Relaxed structures: BaCaGeS4

In BaCaGeS4, every Ca atom was replaced by Zn or Cd. Each began in the structure of BaCaGeS4, and the atoms and the lattice relaxed within its symmetry.

BaCaGeS4 (P21/m), relaxed in PBEsol (VASP):
{"group": "P2_1/m", "cell": {"a": 6.573, "b": 6.632, "c": 8.288, "beta": 107.72}, "sites": [["Ba", "2e", 0.2397, 0.25, 0.4348], ["Ca", "2e", 0.2693, 0.25, 0.9442], ["Ge", "2e", 0.2771, 0.75, 0.1823], ["S", "2e", 0.0747, 0.75, 0.9185], ["S", "2e", 0.0873, 0.75, 0.3623], ["S", "4f", 0.4986, 0.5074, 0.7671]]}

BaZnGeS4 (P21/m), unstable to distortion according to a learned potential, relaxed in PBEsol (VASP):
{"group": "P2_1/m", "cell": {"a": 6.001, "b": 7.053, "c": 8.127, "beta": 103.83}, "sites": [["Ba", "2e", 0.2745, 0.25, 0.4196], ["Ge", "2e", 0.3031, 0.75, 0.1767], ["S", "2e", 0.0024, 0.75, 0.9599], ["S", "2e", 0.1408, 0.75, 0.4003], ["S", "4f", 0.4477, 0.0118, 0.7782], ["Zn", "2e", 0.1983, 0.25, 0.8348]]}

BaCdGeS4 (P21/m), relaxed in PBEsol (VASP):
{"group": "P2_1/m", "cell": {"a": 6.223, "b": 6.847, "c": 8.263, "beta": 104.88}, "sites": [["Ba", "2e", 0.2647, 0.25, 0.4404], ["Cd", "2e", 0.3136, 0.25, 0.9767], ["Ge", "2e", 0.2739, 0.75, 0.1849], ["S", "2e", 0.0394, 0.75, 0.936], ["S", "2e", 0.1581, 0.75, 0.4133], ["S", "4f", 0.4751, 0.0073, 0.7823]]}
